Relaxed structures from a DFT study of these cases:
- a Si dangling bond (backed by three C) with added H near the interface of SiO2 on 4H-SiC(11-20)
- a Si dangling bond (backed by three C) near the interface of SiO2 on 4H-SiC(11-20)

They can include metastable forms and reference structures, such as a clean host or a free molecule. Learned potentials proposed many of the starting structures, and made any amorphous part.

A periodic cell (C80H4O57Si106, charge +1, net moment 1 μB), relaxed in r2SCAN:
247
Lattice="10.6618 0 0 0 10.0772 0 0.455 0.5969 26.1351" pbc="T T T"
C 8.101 2.12 0.518
Si 2.802 0.165 0.614
C 2.822 2.086 0.582
C 6.415 9.526 0.609
Si 8.117 0.219 0.707
Si 4.568 5.196 0.712
C 4.548 7.085 0.657
C 10.047 7.229 0.738
Si 6.34 7.63 0.656
Si 1.018 2.641 0.763
Si 6.328 2.731 0.761
C 0.93 4.538 0.774
C 6.333 4.603 0.81
Si 9.918 5.36 0.777
C 1.083 9.521 0.751
Si 1.171 7.676 0.883
Si 9.018 2.736 2.129
Si 0.123 0.179 2.22
Si 5.446 0.158 2.155
Si 3.695 2.676 2.178
C 3.682 4.56 2.237
C 7.267 7.115 2.218
Si 3.717 7.72 2.245
Si 9.043 7.778 2.228
C 3.671 9.624 2.192
C 9.011 9.666 2.226
C 5.459 2.046 2.254
C 0.117 2.063 2.259
C 9.024 4.627 2.264
Si 1.908 5.17 2.281
Si 7.245 5.231 2.3
C 1.98 7.041 2.37
Si 2.799 0.174 3.743
C 2.792 2.067 3.738
C 8.131 2.095 3.719
C 6.354 9.623 3.723
Si 8.125 0.202 3.754
Si 1.01 2.687 3.788
Si 6.349 2.689 3.776
C 1.014 4.569 3.816
C 6.346 4.579 3.81
Si 4.575 5.207 3.775
Si 9.907 5.22 3.799
C 4.609 7.106 3.774
C 9.912 7.122 3.782
Si 1.033 7.726 3.819
Si 6.377 7.739 3.759
C 1.025 9.616 3.762
Si 0.132 0.175 5.305
Si 5.462 0.173 5.281
C 0.126 2.065 5.325
C 5.461 2.066 5.315
Si 3.683 2.69 5.287
Si 9.015 2.7 5.286
C 3.685 4.58 5.317
C 9.016 4.587 5.33
Si 1.911 5.21 5.333
Si 7.24 5.215 5.329
C 1.92 7.105 5.348
C 7.251 7.111 5.309
Si 3.698 7.731 5.305
Si 9.022 7.741 5.312
C 3.687 9.619 5.292
C 9.012 9.631 5.299
Si 2.798 0.173 6.834
Si 8.127 0.179 6.838
C 2.794 2.068 6.834
C 8.125 2.072 6.838
Si 6.349 2.693 6.849
Si 4.577 5.213 6.849
C 4.584 7.107 6.844
Si 6.358 7.734 6.84
C 6.351 9.622 6.833
Si 1.017 2.693 6.858
C 1.021 4.581 6.873
C 6.352 4.582 6.867
Si 9.909 5.217 6.857
C 9.913 7.112 6.855
Si 1.028 7.734 6.866
C 1.02 9.622 6.851
C 5.457 2.068 8.395
C 10.786 2.071 8.408
Si 3.679 2.692 8.37
Si 9.013 2.697 8.38
C 3.689 4.58 8.393
C 9.02 4.584 8.396
Si 1.914 5.214 8.401
Si 7.246 5.216 8.391
C 1.919 7.109 8.403
C 7.25 7.109 8.383
Si 3.694 7.73 8.375
Si 9.025 7.736 8.386
C 3.685 9.619 8.38
C 9.014 9.624 8.383
Si 5.46 10.25 8.375
Si 10.79 10.255 8.389
C 2.784 2.063 9.906
C 8.119 2.07 9.929
Si 1.01 2.698 9.946
Si 6.346 2.695 9.928
C 1.028 4.583 9.948
C 6.359 4.58 9.939
Si 4.583 5.212 9.923
Si 9.916 5.216 9.922
C 4.591 7.104 9.906
C 9.922 7.11 9.926
Si 1.032 7.736 9.933
Si 6.366 7.732 9.915
C 1.013 9.628 9.936
C 6.347 9.622 9.923
Si 2.791 10.247 9.917
Si 8.124 10.251 9.919
Si 3.664 2.689 11.427
C 7.281 7.107 11.449
Si 3.704 7.718 11.433
C 5.439 2.068 11.484
C 10.771 2.086 11.521
Si 9.001 2.7 11.461
C 3.696 4.569 11.467
C 9.035 4.584 11.464
Si 1.928 5.219 11.479
Si 7.26 5.213 11.461
C 1.93 7.111 11.468
Si 9.054 7.739 11.463
C 3.679 9.609 11.464
C 9.009 9.627 11.461
Si 5.444 10.25 11.458
Si 10.784 10.263 11.478
C 2.739 2.042 12.92
C 4.651 7.045 12.912
C 8.075 2.047 13.012
Si 6.33 2.698 13.008
C 6.375 4.569 13.028
Si 4.598 5.168 13.005
Si 9.951 5.239 12.979
C 9.956 7.121 13.013
Si 6.391 7.735 12.962
Si 1.076 7.752 13.017
C 1.002 9.628 13.019
C 6.311 9.629 12.996
Si 2.767 10.24 12.993
Si 8.092 10.226 12.996
Si 1.011 2.737 13.068
C 1.084 4.631 13.058
Si 3.541 2.621 14.438
Si 3.871 7.678 14.419
Si 8.974 2.739 14.457
C 9.042 4.616 14.489
Si 7.296 5.298 14.505
C 2.084 7.225 14.543
C 7.264 7.156 14.514
Si 9.026 7.704 14.542
C 3.719 9.543 14.505
C 8.991 9.561 14.48
Si 10.701 10.224 14.524
C 5.355 2.028 14.616
C 10.721 2.042 14.595
C 3.728 4.506 14.599
Si 1.989 5.34 14.608
Si 5.485 10.2 14.595
H 8.505 9.941 15.387
H 2.878 2.092 15.646
O 0.966 5.067 15.838
O 4.765 7.257 15.753
O 3.068 9.495 15.812
O 5.501 2.687 15.86
O 6.442 4.98 15.867
Si 10.018 5.318 15.934
O 9.707 6.929 15.865
O 0.57 9.482 15.878
O 6.212 9.451 15.857
O 8.448 2.343 15.974
O 0.335 2.44 15.998
Si 4.978 4.308 16.003
Si 6.309 7.802 16
Si 1.785 8.417 15.983
Si 9.681 2.804 16.963
O 9.601 4.426 17.231
O 4.347 4.592 17.436
O 6.953 7.454 17.444
O 1.666 7.606 17.357
O 9.678 2.054 18.352
Si 7.173 8.101 18.936
Si 4.549 4.271 19.01
Si 1.734 7.787 18.965
O 8.615 8.854 18.974
O 5.863 9.036 19.137
O 3.311 8.038 19.217
O 3.967 2.817 19.296
O 6.121 4.298 19.351
O 0.632 8.912 19.356
O 3.742 10.432 19.62
O 1.403 6.462 19.841
Si 9.313 2.099 19.929
O 3.762 5.338 19.899
Si 4.419 9.014 19.861
Si 9.836 9.194 20.012
O 7.761 2.434 20.159
O 7.199 7.065 20.164
Si 3.294 1.73 20.256
O 1.699 1.954 20.256
O 9.684 0.646 20.476
O 10.17 3.197 20.738
Si 6.873 3.68 20.653
Si 2.471 5.695 20.803
Si 0.994 2.959 21.311
O 7.74 4.846 21.337
O 1.769 4.374 21.389
O 9.724 8.378 21.391
O 4.611 8.63 21.415
Si 7.178 6.329 21.608
O 5.79 3.236 21.742
O 3.706 1.773 21.814
O 3.018 6.605 22.031
O 5.657 6.336 22.178
Si 4.415 7.354 22.392
Si 4.995 2.2 22.671
O 1.01 2.289 22.794
O 8.113 6.984 22.752
Si 8.989 8.339 22.823
O 5.901 0.917 22.981
O 7.993 9.569 23.13
Si 7.193 0.657 23.916
O 8.077 2.023 23.924
O 4.416 7.89 23.912
O 4.539 2.899 24.042
O 10.04 3.775 24.046
O 10.137 8.274 23.969
Si 0.856 3.13 24.164
O 2.222 4.019 24.339
O 7.588 4.561 24.432
Si 8.642 3.304 24.738
Si 3.638 3.67 25.118
Si 3.962 8.355 25.377
Si 10.302 8.981 25.403
O 6.475 10.472 25.378
O 4.314 5.1 25.529
Si 7.765 5.798 25.497
O 7.447 7.423 25.463
O 0.969 9.959 25.528
O 3.871 9.994 25.478
O 9.15 10.117 25.524
O 0.755 2.453 25.638
H 6.011 2.882 25.737
O 9.375 5.655 25.677
O 2.473 7.747 25.703
H 1.912 5.531 26.039

A periodic cell (C80H4O57Si106, charge +1, net moment 1 μB), relaxed in HSE06:
247
Lattice="10.6618 0 0 0 10.0772 0 0.455 0.5969 26.1351" pbc="T T T"
C 8.104 2.113 0.542
Si 2.799 0.152 0.631
C 2.827 2.075 0.595
C 6.415 9.519 0.62
Si 8.116 0.21 0.728
Si 4.571 5.188 0.734
C 4.549 7.075 0.668
Si 6.342 7.62 0.673
Si 1.024 2.635 0.778
Si 6.33 2.725 0.782
C 0.935 4.53 0.793
C 6.335 4.595 0.837
Si 9.922 5.352 0.801
C 10.049 7.22 0.753
C 1.078 9.513 0.759
Si 1.173 7.67 0.902
Si 9.02 2.728 2.145
Si 5.448 0.147 2.165
Si 0.126 0.171 2.23
Si 3.698 2.666 2.19
C 7.271 7.107 2.232
Si 9.046 7.771 2.241
C 3.673 9.615 2.204
C 9.014 9.658 2.241
C 5.46 2.035 2.268
C 0.119 2.055 2.27
C 3.684 4.55 2.252
C 9.027 4.619 2.283
Si 1.912 5.161 2.297
Si 7.251 5.224 2.32
Si 3.719 7.712 2.255
C 1.984 7.031 2.384
Si 2.8 0.167 3.75
C 2.792 2.058 3.746
C 8.132 2.088 3.729
C 6.356 9.616 3.731
Si 8.126 0.196 3.763
Si 1.012 2.68 3.797
Si 6.35 2.682 3.786
C 1.016 4.561 3.827
C 6.348 4.572 3.823
Si 4.578 5.2 3.785
Si 9.912 5.214 3.812
C 4.613 7.099 3.782
C 9.916 7.115 3.792
Si 1.036 7.72 3.828
Si 6.379 7.732 3.768
C 1.027 9.609 3.771
Si 0.132 0.169 5.307
Si 5.463 0.167 5.283
C 0.126 2.059 5.331
C 5.461 2.06 5.321
Si 3.684 2.684 5.29
Si 9.016 2.694 5.291
C 3.687 4.574 5.323
C 9.018 4.581 5.338
Si 1.914 5.204 5.339
Si 7.244 5.209 5.336
C 7.255 7.105 5.316
Si 3.7 7.724 5.307
Si 9.024 7.735 5.317
C 3.689 9.613 5.297
C 9.013 9.626 5.305
C 1.924 7.099 5.354
Si 2.798 0.169 6.832
Si 8.127 0.174 6.837
C 2.793 2.063 6.834
C 8.124 2.068 6.841
Si 6.348 2.689 6.849
Si 4.579 5.208 6.85
C 4.587 7.102 6.845
Si 6.36 7.729 6.84
C 6.352 9.617 6.834
Si 1.016 2.688 6.858
C 1.022 4.576 6.876
C 6.353 4.577 6.87
Si 9.912 5.212 6.859
C 9.916 7.108 6.857
Si 1.03 7.73 6.866
C 1.021 9.618 6.853
C 5.455 2.064 8.393
C 10.785 2.068 8.406
Si 3.678 2.689 8.365
Si 9.012 2.693 8.377
C 3.689 4.577 8.391
C 9.021 4.581 8.395
Si 1.915 5.211 8.398
Si 7.248 5.213 8.388
C 1.921 7.106 8.402
C 7.252 7.106 8.382
Si 3.696 7.728 8.369
Si 9.026 7.732 8.382
C 3.685 9.616 8.378
C 9.014 9.622 8.382
Si 5.46 10.246 8.37
Si 10.79 10.252 8.384
C 2.781 2.062 9.899
C 8.116 2.068 9.925
Si 1.007 2.696 9.94
Si 6.345 2.693 9.916
C 1.028 4.582 9.944
C 6.359 4.579 9.933
Si 4.584 5.211 9.914
Si 9.917 5.214 9.914
C 4.594 7.103 9.9
C 9.924 7.108 9.921
Si 1.033 7.734 9.925
Si 6.368 7.73 9.907
C 1.013 9.627 9.931
C 6.348 9.62 9.918
Si 2.79 10.246 9.907
Si 8.125 10.249 9.91
Si 3.659 2.692 11.41
Si 7.262 5.214 11.447
C 7.284 7.107 11.442
Si 3.705 7.719 11.42
Si 5.443 10.247 11.444
C 5.432 2.065 11.471
C 10.768 2.086 11.514
Si 8.998 2.699 11.451
C 3.695 4.57 11.457
C 9.034 4.583 11.456
Si 1.927 5.22 11.467
C 1.932 7.112 11.459
Si 9.057 7.739 11.452
C 3.68 9.61 11.455
C 9.01 9.627 11.451
Si 10.785 10.262 11.466
C 2.738 2.044 12.902
C 4.654 7.049 12.898
Si 6.393 7.734 12.95
C 8.063 2.046 13.007
Si 6.332 2.709 12.962
C 1.085 4.633 13.047
C 6.371 4.57 13.016
Si 4.597 5.176 12.984
Si 9.952 5.241 12.963
C 9.96 7.122 13
Si 1.078 7.757 13.003
C 1.005 9.632 13.005
C 6.313 9.629 12.982
Si 2.77 10.24 12.98
Si 8.094 10.223 12.98
Si 1.004 2.737 13.055
Si 3.524 2.646 14.408
Si 8.977 2.741 14.443
Si 3.874 7.691 14.4
C 9.041 4.617 14.471
Si 7.298 5.298 14.487
C 2.089 7.234 14.529
C 7.264 7.153 14.503
Si 9.027 7.704 14.523
C 3.72 9.557 14.498
C 8.991 9.561 14.464
Si 10.7 10.226 14.502
C 5.358 2.022 14.636
C 10.721 2.048 14.584
C 3.728 4.515 14.582
Si 1.983 5.354 14.588
Si 5.493 10.186 14.578
H 8.505 9.939 15.37
H 2.897 2.101 15.628
O 4.768 7.261 15.732
O 5.502 2.672 15.826
O 6.441 4.96 15.843
O 0.966 5.08 15.817
O 9.704 6.931 15.844
O 6.22 9.448 15.839
O 3.071 9.505 15.787
Si 10.019 5.325 15.912
O 0.574 9.487 15.853
O 8.458 2.351 15.962
O 0.334 2.453 15.965
Si 4.969 4.324 15.983
Si 6.31 7.803 15.987
Si 1.79 8.43 15.967
Si 9.693 2.817 16.942
O 9.608 4.435 17.207
O 1.675 7.635 17.347
O 4.348 4.558 17.421
O 6.941 7.465 17.436
O 9.702 2.08 18.335
Si 7.155 8.107 18.933
Si 4.537 4.266 19.005
Si 1.716 7.803 18.958
O 8.592 8.859 18.98
O 5.84 9.03 19.135
O 3.287 8.052 19.234
O 3.977 2.809 19.298
O 0.604 8.914 19.342
O 6.101 4.318 19.36
O 3.732 10.439 19.629
O 1.384 6.475 19.826
Si 9.32 2.121 19.906
O 3.723 5.334 19.861
Si 4.402 9.021 19.87
Si 9.817 9.207 20.008
O 7.771 2.475 20.116
O 7.184 7.067 20.152
Si 3.3 1.737 20.271
O 1.711 1.976 20.275
O 9.668 0.663 20.445
Si 6.873 3.696 20.646
O 10.175 3.204 20.733
Si 2.454 5.71 20.786
Si 0.993 2.979 21.32
O 7.729 4.866 21.333
O 1.751 4.4 21.388
O 9.722 8.418 21.401
O 4.597 8.645 21.423
Si 7.17 6.349 21.603
O 5.813 3.225 21.742
O 3.727 1.779 21.821
O 3.017 6.614 22.006
O 5.652 6.36 22.173
Si 4.403 7.365 22.394
Si 5.01 2.208 22.684
O 8.109 7.009 22.734
O 1.013 2.317 22.802
Si 8.988 8.358 22.833
O 5.912 0.932 23.014
O 7.994 9.581 23.153
Si 7.202 0.664 23.949
O 4.389 7.883 23.918
O 8.088 2.023 23.961
O 4.543 2.918 24.043
O 10.132 8.28 23.98
O 10.044 3.772 24.076
Si 0.861 3.138 24.184
O 2.227 4.02 24.364
O 7.596 4.555 24.465
Si 8.651 3.302 24.774
Si 3.643 3.666 25.137
Si 3.956 8.344 25.391
Si 10.302 8.976 25.421
O 6.485 10.472 25.405
Si 7.771 5.786 25.531
O 7.448 7.406 25.487
O 3.871 9.98 25.498
O 9.148 10.106 25.547
O 4.32 5.09 25.554
O 0.965 9.95 25.554
O 0.766 2.45 25.65
O 9.377 5.641 25.706
O 2.47 7.739 25.722
H 6.013 2.885 25.753
H 1.914 5.526 26.057

A periodic cell (C80H4O57Si106, charge +2), relaxed in HSE06:
247
Lattice="10.6618 0 0 0 10.0772 0 0.455 0.5969 26.1351" pbc="T T T"
C 8.098 2.116 0.541
Si 2.796 0.158 0.626
C 2.822 2.079 0.592
C 6.409 9.523 0.615
Si 8.115 0.215 0.725
Si 4.564 5.191 0.728
C 4.543 7.079 0.668
Si 6.336 7.621 0.669
Si 1.019 2.638 0.77
Si 6.326 2.728 0.776
C 0.928 4.534 0.792
C 6.328 4.597 0.834
Si 9.916 5.355 0.796
C 10.045 7.223 0.754
C 1.072 9.517 0.756
Si 1.169 7.669 0.9
Si 9.015 2.73 2.14
Si 0.121 0.173 2.231
Si 5.445 0.151 2.163
Si 3.692 2.669 2.185
C 7.267 7.11 2.232
Si 9.042 7.773 2.241
C 3.668 9.618 2.202
C 9.01 9.66 2.242
C 5.455 2.038 2.267
C 0.114 2.057 2.268
C 3.678 4.553 2.252
C 9.021 4.62 2.283
Si 1.905 5.164 2.292
Si 7.244 5.226 2.314
Si 3.716 7.715 2.252
C 1.981 7.034 2.385
Si 2.798 0.169 3.75
C 2.789 2.06 3.746
C 8.128 2.089 3.729
C 6.353 9.617 3.73
Si 8.123 0.197 3.764
Si 1.009 2.682 3.792
Si 6.347 2.684 3.782
C 1.012 4.562 3.828
C 6.343 4.573 3.823
Si 4.573 5.203 3.781
Si 9.908 5.216 3.808
C 4.609 7.101 3.781
C 9.914 7.116 3.791
Si 1.034 7.721 3.828
Si 6.376 7.733 3.767
C 1.025 9.611 3.77
Si 0.131 0.171 5.308
Si 5.46 0.168 5.283
C 0.123 2.059 5.331
C 5.458 2.059 5.321
Si 3.681 2.686 5.286
Si 9.014 2.696 5.288
C 3.684 4.575 5.323
C 9.015 4.581 5.339
Si 1.912 5.207 5.336
Si 7.241 5.212 5.332
C 7.253 7.106 5.315
Si 3.699 7.726 5.307
Si 9.023 7.736 5.317
C 3.687 9.614 5.297
C 9.012 9.626 5.305
C 1.922 7.1 5.355
Si 2.797 0.169 6.832
Si 8.126 0.174 6.838
C 2.791 2.063 6.834
C 8.122 2.067 6.841
Si 6.349 2.691 6.845
Si 4.578 5.21 6.847
C 4.587 7.103 6.845
Si 6.359 7.729 6.84
C 6.352 9.617 6.834
Si 1.016 2.69 6.854
C 1.021 4.576 6.877
C 6.351 4.577 6.871
Si 9.912 5.215 6.856
C 9.916 7.108 6.857
Si 1.03 7.73 6.867
C 1.021 9.618 6.852
C 5.453 2.062 8.393
C 10.784 2.067 8.406
Si 3.677 2.691 8.361
Si 9.015 2.695 8.372
C 3.69 4.577 8.391
C 9.02 4.58 8.396
Si 1.917 5.213 8.396
Si 7.25 5.216 8.384
C 1.923 7.107 8.402
C 7.254 7.106 8.382
Si 3.696 7.727 8.37
Si 9.028 7.732 8.383
C 3.686 9.616 8.378
C 9.016 9.621 8.381
Si 5.459 10.245 8.37
Si 10.791 10.252 8.384
C 2.781 2.061 9.897
C 8.116 2.066 9.925
Si 1.009 2.698 9.935
Si 6.35 2.697 9.908
C 1.03 4.581 9.944
C 6.359 4.578 9.934
Si 4.585 5.213 9.913
Si 9.921 5.216 9.913
C 4.596 7.102 9.902
C 9.927 7.108 9.92
Si 1.036 7.734 9.926
Si 6.37 7.728 9.907
C 1.016 9.626 9.93
C 6.351 9.618 9.917
Si 2.791 10.245 9.908
Si 8.126 10.247 9.911
Si 3.659 2.694 11.406
Si 9.003 2.702 11.444
Si 7.268 5.215 11.444
C 7.288 7.105 11.442
Si 3.707 7.718 11.422
C 9.013 9.626 11.449
Si 5.445 10.243 11.444
C 5.432 2.061 11.471
C 10.769 2.085 11.512
C 3.698 4.571 11.458
C 9.037 4.582 11.456
Si 1.93 5.221 11.467
C 1.935 7.112 11.46
Si 9.061 7.737 11.454
C 3.682 9.609 11.455
Si 10.787 10.262 11.466
C 2.736 2.044 12.899
Si 6.346 2.707 12.946
C 4.658 7.049 12.902
C 8.07 2.04 13.009
C 1.089 4.634 13.047
C 6.374 4.564 13.017
Si 4.6 5.171 12.989
Si 9.957 5.242 12.967
C 9.964 7.122 13.001
Si 6.4 7.73 12.953
Si 1.083 7.757 13.005
C 1.007 9.632 13.004
C 6.317 9.626 12.98
Si 2.77 10.243 12.975
Si 8.101 10.219 12.982
Si 1.004 2.741 13.052
Si 3.523 2.641 14.407
Si 8.982 2.743 14.448
Si 3.886 7.68 14.411
C 9.047 4.618 14.473
Si 7.304 5.295 14.492
C 2.097 7.241 14.531
C 7.268 7.151 14.505
Si 9.033 7.702 14.527
C 3.713 9.566 14.507
C 8.995 9.56 14.466
Si 10.705 10.228 14.505
C 10.727 2.048 14.584
C 3.733 4.51 14.585
Si 1.991 5.352 14.591
Si 5.513 10.179 14.582
C 5.33 2.01 14.663
H 8.512 9.942 15.373
H 2.884 2.1 15.628
O 4.774 7.265 15.742
O 5.524 2.67 15.829
O 6.44 4.959 15.842
O 0.973 5.086 15.818
O 9.712 6.931 15.844
O 6.231 9.442 15.841
O 3.074 9.518 15.778
Si 10.026 5.325 15.918
O 0.58 9.493 15.855
O 8.467 2.346 15.962
O 0.341 2.457 15.958
Si 4.974 4.312 15.996
Si 6.321 7.795 15.999
Si 1.79 8.433 15.977
Si 9.7 2.813 16.948
O 9.614 4.432 17.208
O 4.348 4.559 17.425
O 6.955 7.454 17.439
O 1.682 7.637 17.351
O 9.712 2.071 18.334
Si 7.162 8.098 18.941
Si 4.536 4.272 19.014
Si 1.717 7.805 18.968
O 8.596 8.854 18.98
O 5.844 9.016 19.129
O 3.285 8.065 19.235
O 3.956 2.824 19.305
O 0.602 8.915 19.341
O 6.102 4.313 19.358
O 3.761 10.45 19.627
O 1.387 6.474 19.829
Si 9.322 2.118 19.907
O 3.734 5.354 19.863
Si 4.41 9.023 19.872
Si 9.817 9.205 20.011
O 7.773 2.473 20.108
O 7.191 7.061 20.16
Si 3.298 1.736 20.274
O 1.705 1.956 20.277
O 9.665 0.66 20.45
Si 6.875 3.691 20.644
O 10.178 3.204 20.729
Si 2.458 5.709 20.788
Si 0.995 2.973 21.314
O 7.728 4.857 21.34
O 1.764 4.388 21.378
O 9.72 8.414 21.403
O 4.603 8.641 21.424
Si 7.171 6.341 21.61
O 5.812 3.215 21.736
O 3.717 1.781 21.826
O 3.016 6.611 22.012
O 5.654 6.356 22.181
Si 4.404 7.362 22.393
Si 5.005 2.206 22.681
O 8.111 7.001 22.743
O 1.007 2.317 22.801
Si 8.986 8.352 22.832
O 5.903 0.927 23.017
O 7.991 9.574 23.159
Si 7.196 0.661 23.942
O 4.389 7.883 23.918
O 8.083 2.019 23.962
O 4.544 2.92 24.043
O 10.131 8.278 23.982
O 10.038 3.776 24.076
Si 0.854 3.139 24.178
O 2.219 4.023 24.366
O 7.586 4.553 24.465
Si 8.644 3.303 24.765
Si 3.638 3.67 25.127
Si 3.951 8.347 25.385
Si 10.297 8.975 25.417
O 6.482 10.473 25.407
Si 7.764 5.789 25.523
O 7.443 7.408 25.486
O 3.865 9.983 25.497
O 0.759 2.451 25.648
O 4.312 5.093 25.553
O 0.962 9.954 25.56
O 9.149 10.109 25.551
O 9.369 5.645 25.706
O 2.466 7.743 25.723
H 6.008 2.88 25.751
H 1.906 5.529 26.054
